Relaxed structures from a DFT study of these cases:
- an In vacancy near the interface of amorphous HfO2 on amorphous In3GaZn2O8
- an In vacancy with added H near the interface of amorphous HfO2 on amorphous In3GaZn2O8

They can include metastable forms and reference structures, such as a clean host or a free molecule. Learned potentials proposed many of the starting structures, and made any amorphous part.

A periodic cell (Ga10Hf40In29O160Zn20, charge -1), relaxed in r2SCAN:
259
Lattice="11 0 0 0 11 0 0 0 26.6804" pbc="T T T"
O 4.342 5.725 0.322
In 1.718 9.235 0.262
O 5.062 10.997 0.507
Ga 0.827 4.072 0.747
O 3.469 8.246 0.717
O 10.492 5.378 0.915
In 9.612 1.817 0.965
Zn 5.078 1.861 1.089
O 0.396 7.768 1.125
O 6.997 5.271 1.43
Zn 6.89 7.355 1.413
O 7.398 9.651 1.481
O 8.836 7.324 1.565
In 9.592 9.374 1.796
O 0.579 2.598 1.918
O 0.682 10.204 1.885
In 1.876 0.94 1.972
O 1.928 5.048 1.976
In 4.865 9.491 1.952
In 3.644 6.491 2.1
Zn 7.212 0.391 2.331
O 3.565 2.146 2.413
In 8.876 5.248 2.351
Ga 0.719 6.446 2.416
O 9.217 0.389 2.501
O 6.418 2.248 2.538
Zn 5.935 4.097 2.489
O 5.375 7.591 2.749
O 9.128 3.175 2.759
O 3.12 10.395 2.906
Zn 3.015 3.786 3.289
O 2.106 7.34 3.288
O 4.584 5.007 3.455
O 5.773 10.673 3.562
O 10.487 5.925 3.672
In 1.511 9.249 3.686
Zn 4.238 0.836 3.822
O 10.24 9.056 3.872
Zn 7.759 2.407 4.004
In 10.981 3.331 3.995
O 0.66 1.219 4.248
O 7.856 5.6 4.225
In 9.918 0.069 4.554
In 5.739 6.575 4.655
In 9.231 7.352 4.708
O 1.836 3.943 4.77
O 7.269 8.077 4.885
O 7.989 0.658 4.988
In 6.624 9.919 5.366
O 3.477 1.307 5.473
O 9.752 3.619 5.619
O 7.022 3.06 5.699
O 3.799 6.9 5.67
O 1.815 9.362 5.732
Ga 8.037 4.631 5.846
In 1.52 1.071 6.202
In 2.59 5.238 6.23
O 6.26 5.484 6.337
O 4.71 9.674 6.319
Ga 3.295 8.463 6.501
O 9.861 7.999 6.57
O 10.639 10.993 6.551
Ga 4.236 0.376 6.889
Zn 5.466 3.554 6.894
In 7.608 1.41 7.027
Zn 0.356 9.144 7.074
O 7.396 10.339 7.265
O 5.529 1.532 7.426
O 8.819 5.356 7.36
O 0.978 5.566 7.446
O 3.767 4.164 7.51
In 10.552 3.995 7.655
O 0.853 2.263 7.827
O 2.729 0.272 7.916
Ga 9.026 7.093 7.914
O 9.081 2.341 8.091
Zn 6.193 6.09 8.125
O 2.651 8.133 8.181
In 10.35 0.614 8.581
O 6.317 4.062 8.748
O 7.412 7.562 8.719
Zn 1.347 6.768 8.947
O 0.521 9.802 8.955
Zn 2.265 1.907 9.153
O 10.295 7.068 9.231
In 7.019 9.659 9.179
Zn 5.402 1.229 9.432
In 4.283 4.468 9.574
O 7.273 1.225 9.681
In 7.975 3.414 9.743
O 5.062 6.365 9.693
In 2.662 9.715 9.661
O 4.896 10.325 9.673
O 9.945 4.332 9.765
O 9.053 10.089 9.76
O 4.056 2.449 9.919
O 2.091 4.806 10.093
Ga 10.499 8.786 10.284
O 10.45 1.324 10.51
O 1.618 3.42 10.56
O 2.285 0.666 10.709
O 1.265 7.803 10.658
Ga 9.715 6.003 10.78
In 6.651 6.993 10.954
In 8.529 0.649 11.236
O 7.921 5.347 11.166
O 6.594 9.05 11.218
O 9.171 7.735 11.336
In 10.59 3.171 11.539
Ga 5.046 10.001 11.656
Zn 0.755 0.419 11.803
O 8.482 2.772 11.757
O 3.295 9.37 11.773
In 3.688 1.88 11.933
O 3.953 4.085 12.119
O 10.858 5.278 12.147
O 10.937 9.695 12.052
O 5.499 0.828 12.239
In 2.066 5.01 12.191
O 5.463 6.736 12.679
In 1.57 8.372 12.678
Zn 8.043 4.313 12.903
O 10.883 1.635 13.072
In 9.219 8.828 13.095
O 8.194 10.783 13.05
Ga 4.969 5.109 13.267
O 2.339 6.558 13.497
O 2.657 1.081 13.566
O 5.222 9.834 13.717
O 6.369 4.03 13.751
O 1.25 3.949 13.867
O 10.79 7.574 13.87
Zn 5.916 8.016 14.033
Hf 6.396 0.402 14.216
O 7.797 7.978 14.26
Zn 3.369 10.379 14.29
O 9.213 4.747 14.394
Hf 0.065 5.704 14.399
Zn 9.762 0.8 14.567
Hf 1.205 2.08 14.673
O 2.251 8.798 14.771
O 4.332 5.291 15.029
O 5.238 1.916 15.084
O 0.479 0.027 15.333
O 8.105 0.475 15.398
Hf 3.143 6.991 15.426
O 10.417 2.505 15.593
Zn 8.347 6.755 15.554
Hf 5.849 3.904 15.743
O 4.916 7.97 15.719
O 1.53 5.854 15.96
O 2.465 2.447 16.216
O 5.887 10.77 16.202
O 7.008 5.455 16.348
O 10.051 6.011 16.28
O 3.109 10.784 16.274
O 7.519 2.829 16.375
Hf 9.263 3.937 16.394
Hf 1.357 9.788 16.597
Hf 4.371 1.227 16.84
O 7.644 7.922 17.105
Hf 5.833 8.944 17.218
Hf 7.81 0.935 17.314
O 4.712 3.398 17.329
O 2.527 7.839 17.357
O 10.825 8.329 17.374
O 0.121 4.106 17.609
O 9.5 10.687 17.649
Hf 0.66 6.462 17.71
Hf 2.003 3.339 17.914
O 8.633 4.657 18.216
O 5.962 1.286 18.323
O 9.25 2.067 18.271
Hf 7.097 6.034 18.332
Hf 9.054 8.82 18.337
O 5.31 7.398 18.451
O 4.501 9.915 18.537
O 7.252 10.042 18.543
O 1.304 10.691 18.452
O 3.368 1.909 18.667
O 2.195 5.177 18.764
O 0.899 2.142 19.134
Hf 10.497 0.56 19.226
O 5.984 4.832 19.332
Hf 3.585 8.154 19.333
Hf 5.246 3.015 19.427
Hf 10.044 3.67 19.432
O 10.678 5.864 19.525
O 8.361 7.187 19.503
O 1.455 7.709 19.747
O 10.015 9.492 20.006
Hf 5.926 10.724 20.046
Hf 2.512 0.669 20.062
O 6.823 2.446 20.511
O 4.52 1.047 20.723
O 9.832 1.93 20.719
O 8.713 4.495 20.738
Hf 1.521 5.773 20.663
O 3.612 6.617 20.678
O 2.727 9.694 20.72
O 5.123 9.074 20.94
O 0.656 0.176 21.002
O 4.282 3.701 21.13
O 0.481 3.989 21.055
Hf 9.294 6.34 21.147
Hf 0.707 9.074 21.196
O 7.358 10.693 21.402
O 2.304 1.923 21.703
O 0.095 6.974 21.907
Hf 7.487 3.482 22.001
Hf 0.325 2.137 22.076
O 8.033 7.613 22.1
Hf 4.395 5.496 22.204
O 6.408 5.205 22.381
Hf 4.145 2.15 22.638
O 2.26 5.629 22.552
Hf 3.917 9.13 22.576
Hf 8.207 9.529 22.668
O 1.966 8.558 22.821
O 10.222 9.402 22.801
O 4.183 0.032 23.111
O 8.848 5.358 23.093
O 6.183 2.358 23.258
O 8.89 2.605 23.286
O 4.809 7.362 23.283
O 4.035 4.053 23.618
O 0.606 0.662 23.729
O 0.431 3.24 23.818
Hf 7.252 6.587 23.804
Hf 1.344 6.867 23.83
O 7.267 8.65 24.27
O 8.613 10.916 24.259
Hf 9.722 4.195 24.546
O 3.209 1.84 24.554
Hf 7.52 1.701 24.68
Hf 10.503 10.245 24.696
O 6.128 0.183 24.918
O 10.926 5.899 24.911
O 3.747 9.194 24.857
O 5.755 5.778 25
O 2.796 6.299 25.058
O 0.578 8.497 25.241
Hf 4.12 0.117 25.252
Hf 1.169 1.888 25.271
O 8.044 3.502 25.5
O 8.393 6.265 25.495
Hf 3.86 4.297 25.59
Hf 4.483 7.371 25.583
Hf 7.271 9.89 26.083
O 10.836 0.564 26.206
O 10.595 3.112 26.205
O 9.281 9.145 26.224
O 5.291 3.123 26.345
O 2.166 3.502 26.287
Zn 6.75 4.671 26.307
Hf 10.018 7.102 26.36
O 2.378 0.301 26.501
O 7.925 0.954 26.64
O 6.036 8.278 26.561

A periodic cell (Ga10Hf40In29O160Zn20, charge -1), relaxed in r2SCAN:
259
Lattice="11 0 0 0 11 0 0 0 26.6804" pbc="T T T"
In 1.74 9.243 0.242
O 4.374 5.732 0.325
O 5.093 10.986 0.479
Ga 0.848 4.077 0.74
O 3.484 8.251 0.717
In 9.634 1.828 0.948
O 10.52 5.391 0.914
Zn 5.102 1.84 1.071
O 0.416 7.783 1.127
O 7.034 5.287 1.432
Zn 6.919 7.372 1.398
O 7.412 9.659 1.478
O 8.861 7.333 1.577
In 9.612 9.385 1.775
O 0.608 2.606 1.911
In 4.892 9.497 1.937
O 0.704 10.223 1.863
In 1.907 0.956 1.954
O 1.967 5.058 1.952
In 3.672 6.504 2.101
Zn 7.243 0.397 2.334
O 3.61 2.137 2.414
Zn 5.923 4.091 2.409
In 8.908 5.257 2.353
Ga 0.749 6.443 2.401
O 9.255 0.398 2.465
O 6.472 2.264 2.474
O 5.409 7.596 2.738
O 9.182 3.195 2.78
O 3.144 10.402 2.881
Zn 3.047 3.785 3.253
O 2.128 7.336 3.293
O 4.628 5.006 3.441
O 5.779 10.693 3.544
In 1.526 9.255 3.632
O 10.529 5.91 3.667
Zn 4.219 0.818 3.865
O 10.262 9.072 3.854
Zn 7.761 2.465 3.951
In 0.019 3.349 4.019
O 0.708 1.254 4.265
O 7.938 5.598 4.271
In 9.965 0.099 4.512
In 5.815 6.551 4.622
O 1.881 3.964 4.731
In 9.271 7.369 4.681
O 8.014 0.688 4.878
O 7.305 8.085 4.851
In 6.636 9.924 5.322
O 3.523 1.292 5.534
O 3.887 6.915 5.608
O 7.067 3.105 5.67
O 9.8 3.588 5.697
O 1.857 9.434 5.661
Ga 8.129 4.638 5.903
In 1.559 1.002 6.238
In 2.639 5.269 6.175
O 4.754 9.681 6.326
O 6.362 5.505 6.361
Ga 3.328 8.482 6.396
O 10.633 10.988 6.513
O 9.972 7.864 6.554
In 7.695 1.42 6.873
Zn 5.518 3.577 6.885
Ga 4.287 0.369 6.983
Zn 0.418 9.089 7.022
O 7.501 10.355 7.17
O 0.98 5.522 7.324
O 5.635 1.516 7.376
O 3.865 4.266 7.46
O 8.821 5.228 7.56
In 10.674 3.94 7.684
O 2.739 0.261 7.928
O 0.851 2.18 7.923
Zn 6.193 6.315 8.007
Ga 9.219 7.008 7.97
O 2.548 8.089 7.998
O 8.952 2.233 8.257
In 10.349 0.566 8.576
O 7.587 7.575 8.66
O 0.527 9.794 8.85
O 6.264 3.703 8.889
Zn 1.517 6.652 8.919
In 7.119 9.637 9.074
Zn 5.668 1.823 9.343
O 10.528 7.069 9.279
Zn 2.163 1.815 9.386
In 2.661 9.644 9.503
O 4.784 9.946 9.545
In 4.188 4.545 9.581
O 5.295 6.318 9.622
In 8.134 3.75 9.663
O 9.12 10.106 9.725
O 10.166 4.337 9.784
O 3.97 2.444 9.883
O 6.825 0.557 10.107
O 2.427 5.487 10.089
Ga 10.591 8.886 10.297
O 10.506 1.245 10.528
O 2.401 0.328 10.8
Ga 9.863 6.038 10.814
O 1.474 8.265 10.78
In 6.716 7.049 10.946
O 8.04 5.41 11.13
In 8.593 0.65 11.244
O 6.807 9.086 11.209
Ga 5.447 10.405 11.225
O 1.683 2.917 11.259
O 9.298 7.763 11.298
O 8.471 2.792 11.581
In 10.642 3.091 11.586
Zn 0.816 0.427 11.894
In 3.551 1.918 11.944
In 2.074 4.896 12.02
O 4.052 4.085 12.071
O 10.884 5.277 12.178
O 10.793 9.779 12.157
O 5.433 0.941 12.403
O 4.225 9.587 12.51
O 5.527 6.705 12.643
In 1.286 8.323 12.841
Zn 8.07 4.247 12.867
In 9.045 8.866 13.034
O 8.057 10.841 13.068
O 10.728 1.561 13.156
Ga 5.018 5.078 13.228
O 2.182 6.476 13.491
O 2.511 1.058 13.583
O 6.425 4.036 13.79
O 4.989 9.796 13.784
O 1.198 3.93 13.941
O 10.602 7.552 13.909
Zn 5.831 7.952 14.033
Hf 6.312 0.44 14.232
O 7.702 8.043 14.3
O 9.229 4.677 14.37
Hf 0.071 5.66 14.373
Zn 3.13 10.441 14.388
Zn 9.695 0.713 14.641
Hf 1.089 2.103 14.689
O 2.16 8.763 14.765
O 4.322 5.289 14.974
O 5.205 1.955 15.128
Hf 3.084 6.938 15.38
O 0.394 10.947 15.392
O 8.008 0.492 15.455
Zn 8.364 6.812 15.551
O 10.339 2.447 15.687
O 4.851 7.925 15.714
Hf 5.817 3.93 15.761
O 1.517 5.814 15.985
O 5.711 10.691 16.099
O 2.411 2.398 16.225
O 7.006 5.475 16.34
O 10.028 6.002 16.263
O 7.476 2.861 16.433
Hf 9.23 3.953 16.391
O 3.012 10.761 16.352
Hf 1.27 9.754 16.675
Hf 4.289 1.226 16.831
O 7.616 7.93 17.116
Hf 5.788 8.929 17.192
O 4.627 3.434 17.334
Hf 7.795 0.984 17.362
O 2.468 7.826 17.354
O 10.76 8.306 17.416
O 0.101 4.117 17.618
Hf 0.622 6.441 17.712
O 9.479 10.702 17.689
Hf 1.988 3.34 17.908
O 8.626 4.677 18.224
O 5.906 1.283 18.277
O 9.215 2.079 18.329
Hf 7.086 6.038 18.326
O 5.271 7.384 18.432
Hf 9.004 8.837 18.366
O 4.475 9.895 18.538
O 7.203 10.064 18.508
O 1.254 10.67 18.514
O 3.334 1.903 18.675
O 2.17 5.177 18.777
O 0.871 2.148 19.142
Hf 10.464 0.569 19.267
O 5.972 4.824 19.318
Hf 3.555 8.142 19.315
Hf 5.215 3.017 19.407
Hf 10.038 3.683 19.441
O 10.663 5.868 19.542
O 8.334 7.194 19.514
O 1.438 7.713 19.762
O 9.975 9.494 20.044
Hf 5.894 10.714 20.035
Hf 2.487 0.669 20.076
O 6.807 2.431 20.476
O 4.504 1.047 20.716
O 8.703 4.506 20.747
Hf 1.513 5.777 20.67
O 3.603 6.62 20.68
O 2.717 9.696 20.728
O 9.811 1.946 20.753
O 5.118 9.068 20.938
O 0.637 0.185 21.032
O 4.282 3.703 21.126
O 0.471 3.997 21.069
Hf 9.287 6.35 21.153
Hf 0.695 9.076 21.202
O 7.348 10.688 21.374
O 2.298 1.932 21.708
O 0.091 6.977 21.92
Hf 7.472 3.465 21.969
Hf 0.318 2.149 22.087
O 8.021 7.627 22.097
Hf 4.402 5.499 22.197
O 6.417 5.203 22.373
Hf 4.144 2.153 22.629
O 2.266 5.629 22.558
Hf 3.911 9.127 22.566
Hf 8.206 9.543 22.654
O 1.961 8.56 22.826
O 10.22 9.401 22.812
O 4.183 0.029 23.101
O 8.862 5.39 23.102
O 6.183 2.357 23.244
O 8.885 2.626 23.28
O 4.81 7.363 23.282
O 4.047 4.058 23.616
O 0.612 0.669 23.733
O 0.434 3.249 23.825
Hf 7.26 6.599 23.799
Hf 1.352 6.867 23.831
O 8.62 10.934 24.246
O 7.273 8.665 24.264
O 3.219 1.843 24.545
Hf 9.725 4.206 24.539
Hf 7.526 1.715 24.674
Hf 10.504 10.252 24.693
O 6.136 0.195 24.898
O 10.935 5.904 24.916
O 3.744 9.196 24.857
O 5.765 5.783 24.992
O 2.806 6.301 25.068
Hf 4.131 0.119 25.234
O 0.581 8.502 25.243
Hf 1.181 1.894 25.268
O 8.058 3.511 25.506
O 8.398 6.283 25.504
Hf 3.879 4.307 25.587
Hf 4.494 7.376 25.579
Hf 7.273 9.907 26.075
O 10.851 0.572 26.204
O 10.608 3.126 26.205
O 9.286 9.154 26.22
O 2.186 3.504 26.279
Zn 6.776 4.698 26.301
O 5.309 3.137 26.353
Hf 10.035 7.11 26.357
O 2.399 0.311 26.494
O 7.938 0.961 26.626
O 6.048 8.285 26.555

A periodic cell (Ga10Hf40In29O160Zn20, charge -1), relaxed in r2SCAN:
259
Lattice="11 0 0 0 11 0 0 0 26.6804" pbc="T T T"
In 1.728 9.236 0.248
O 4.359 5.73 0.326
O 5.056 0.023 0.507
Ga 0.843 4.077 0.748
O 3.478 8.253 0.721
O 10.514 5.391 0.925
In 9.633 1.823 0.971
Zn 5.086 1.885 1.086
O 0.407 7.786 1.134
O 7.015 5.285 1.438
Zn 6.906 7.367 1.404
O 7.402 9.657 1.475
O 8.85 7.339 1.57
In 9.597 9.395 1.795
In 1.913 0.957 1.919
O 0.597 2.602 1.923
In 4.884 9.505 1.937
O 0.691 10.232 1.871
O 1.949 5.056 1.978
In 3.664 6.504 2.102
Zn 7.22 0.419 2.278
O 3.579 2.175 2.412
In 8.896 5.267 2.359
Ga 0.742 6.457 2.415
O 9.222 0.406 2.514
O 6.437 2.274 2.53
Zn 5.943 4.117 2.491
O 9.149 3.196 2.785
O 5.397 7.61 2.757
O 3.136 10.42 2.882
Zn 3.029 3.805 3.307
O 2.128 7.354 3.292
O 4.604 5.029 3.472
O 5.787 10.706 3.543
In 1.519 9.271 3.646
O 10.513 5.946 3.676
Zn 4.235 0.849 3.822
O 10.247 9.083 3.869
Zn 7.768 2.402 4
In 0 3.363 4.006
O 7.897 5.643 4.239
O 0.639 1.274 4.301
In 9.934 0.08 4.587
In 5.773 6.601 4.655
In 9.263 7.383 4.717
O 1.851 4.001 4.786
O 7.296 8.105 4.934
O 8.012 0.683 5.016
In 6.629 9.963 5.342
O 3.488 1.369 5.464
O 7.074 3.088 5.704
O 9.814 3.704 5.656
O 3.833 6.938 5.7
O 1.844 9.439 5.671
Ga 8.101 4.654 5.847
In 1.527 1.105 6.225
In 2.615 5.274 6.254
O 6.294 5.481 6.319
O 4.72 9.743 6.326
Ga 3.307 8.534 6.442
O 10.002 7.96 6.569
O 10.667 10.976 6.595
Zn 5.489 3.607 6.846
Ga 4.246 0.459 6.892
In 7.601 1.443 7.061
Zn 0.482 9.131 7.131
O 7.351 10.378 7.259
O 5.533 1.616 7.447
O 8.828 5.379 7.415
O 3.8 4.172 7.497
O 1.091 5.525 7.609
In 10.573 4.021 7.702
O 2.713 0.319 7.876
O 0.832 2.278 7.878
Ga 9.169 7.104 7.937
O 9.079 2.387 8.101
Zn 6.371 6.129 8.088
O 2.488 8.278 8.081
In 10.323 0.638 8.584
O 7.545 7.589 8.701
O 6.323 4.229 8.834
Zn 1.587 6.766 9.03
O 0.468 9.775 9.048
In 6.875 9.595 9.1
Zn 2.087 2.035 9.326
O 10.385 7.171 9.326
Zn 5.386 1.248 9.479
O 5.241 6.927 9.5
In 2.687 9.873 9.536
In 4.347 4.372 9.563
O 4.862 10.36 9.595
O 7.237 1.414 9.705
O 8.892 10.142 9.692
In 8.019 3.488 9.798
O 10.033 4.342 9.797
O 3.974 2.411 9.879
O 3.931 6.349 9.897
Ga 10.201 8.89 10.212
O 10.373 1.229 10.542
O 2.239 0.603 10.698
Ga 9.814 5.99 10.836
O 1.45 6.784 10.934
O 1.643 3.222 11.007
O 7.951 5.334 11.144
In 6.844 7.101 11.063
In 8.409 0.672 11.243
O 6.545 9.15 11.172
O 9.037 7.724 11.354
In 10.639 3.063 11.636
O 3.221 9.22 11.574
Ga 4.943 9.992 11.631
Zn 0.707 0.295 11.786
O 8.516 2.77 11.807
In 3.509 1.969 11.93
O 0.008 9.468 11.883
O 3.982 4.168 11.989
In 1.996 5.036 11.975
O 5.358 0.822 12.204
O 10.696 5.173 12.279
O 5.506 6.757 12.643
In 1.631 8.172 12.599
Zn 8.073 4.316 12.925
O 8.159 10.707 13.024
O 10.851 1.442 13.117
In 9.278 8.8 13.147
Ga 4.962 5.129 13.207
O 2.622 1.028 13.576
O 2.295 6.396 13.569
O 6.359 4.038 13.713
O 5.144 9.794 13.658
O 1.211 3.878 13.877
O 10.816 7.524 13.855
Zn 5.912 8.009 14.047
Hf 6.335 0.363 14.185
O 7.803 7.92 14.231
Zn 3.315 10.348 14.319
Hf 0.101 5.631 14.403
O 9.176 4.734 14.464
Zn 9.746 0.723 14.636
Hf 1.174 2.049 14.664
O 2.263 8.729 14.727
O 4.356 5.272 14.989
O 5.227 1.896 15.058
O 8.046 0.437 15.378
Hf 3.132 6.927 15.42
O 0.437 10.925 15.367
Zn 8.352 6.691 15.535
O 10.39 2.444 15.615
Hf 5.842 3.889 15.703
O 4.906 7.934 15.712
O 1.56 5.767 16.015
O 2.45 2.391 16.214
O 5.825 10.725 16.155
O 10.073 5.987 16.296
O 3.087 10.748 16.287
O 7.506 2.805 16.368
Hf 9.254 3.902 16.409
O 6.988 5.431 16.351
Hf 1.354 9.726 16.615
Hf 4.341 1.216 16.813
O 7.632 7.899 17.088
Hf 5.815 8.918 17.206
Hf 7.79 0.922 17.301
O 4.701 3.384 17.3
O 2.509 7.813 17.361
O 10.808 8.3 17.387
O 0.101 4.069 17.625
O 9.475 10.668 17.646
Hf 0.645 6.431 17.714
Hf 1.986 3.318 17.898
O 8.617 4.634 18.227
O 5.94 1.264 18.295
O 9.229 2.045 18.276
Hf 7.08 6.013 18.323
Hf 9.034 8.798 18.327
O 5.293 7.374 18.444
O 4.486 9.887 18.538
O 7.227 10.023 18.523
O 1.287 10.655 18.461
O 3.358 1.899 18.66
O 2.184 5.139 18.784
O 0.891 2.113 19.132
Hf 10.481 0.535 19.22
O 5.967 4.812 19.331
Hf 3.57 8.132 19.324
Hf 5.23 2.996 19.404
Hf 10.029 3.647 19.439
O 10.669 5.841 19.534
O 8.345 7.168 19.497
O 1.446 7.687 19.755
Hf 2.499 0.651 20.048
O 9.999 9.472 20.004
Hf 5.913 10.704 20.033
O 6.809 2.422 20.493
O 4.51 1.031 20.71
O 9.819 1.908 20.721
Hf 1.514 5.751 20.665
O 3.606 6.601 20.678
O 2.72 9.677 20.719
O 8.708 4.482 20.754
O 5.121 9.059 20.941
O 0.646 0.16 21
O 4.287 3.686 21.128
O 0.472 3.966 21.06
Hf 9.286 6.333 21.142
Hf 0.699 9.058 21.19
O 7.352 10.681 21.387
O 2.299 1.906 21.695
O 0.087 6.962 21.913
Hf 7.465 3.46 21.984
Hf 0.321 2.119 22.067
O 8.025 7.613 22.096
Hf 4.398 5.484 22.196
O 6.411 5.197 22.38
Hf 4.139 2.139 22.624
O 2.259 5.615 22.556
Hf 3.91 9.122 22.566
Hf 8.203 9.528 22.66
O 1.959 8.549 22.822
O 10.216 9.399 22.802
O 4.19 0.022 23.106
O 8.856 5.372 23.102
O 6.176 2.345 23.258
O 8.874 2.607 23.284
O 4.799 7.356 23.285
O 4.039 4.048 23.617
O 0.61 0.655 23.725
O 0.422 3.229 23.813
Hf 7.26 6.585 23.801
Hf 1.345 6.857 23.825
O 7.269 8.648 24.269
O 8.61 10.918 24.262
O 3.206 1.833 24.543
Hf 9.722 4.194 24.539
Hf 7.516 1.709 24.685
Hf 10.503 10.245 24.69
O 6.133 0.181 24.92
O 10.931 5.894 24.918
O 3.74 9.195 24.862
O 5.762 5.781 24.999
O 2.8 6.297 25.065
Hf 4.126 0.118 25.242
O 0.577 8.493 25.241
Hf 1.168 1.894 25.259
O 8.052 3.507 25.507
O 8.396 6.28 25.506
Hf 3.87 4.303 25.586
Hf 4.486 7.373 25.576
Hf 7.284 9.889 26.072
O 10.837 0.574 26.198
O 10.606 3.126 26.211
O 9.29 9.152 26.227
O 5.308 3.129 26.331
O 2.18 3.495 26.288
Zn 6.763 4.685 26.312
Hf 10.029 7.106 26.363
O 2.381 0.302 26.489
O 6.035 8.29 26.562
O 7.929 0.96 26.653
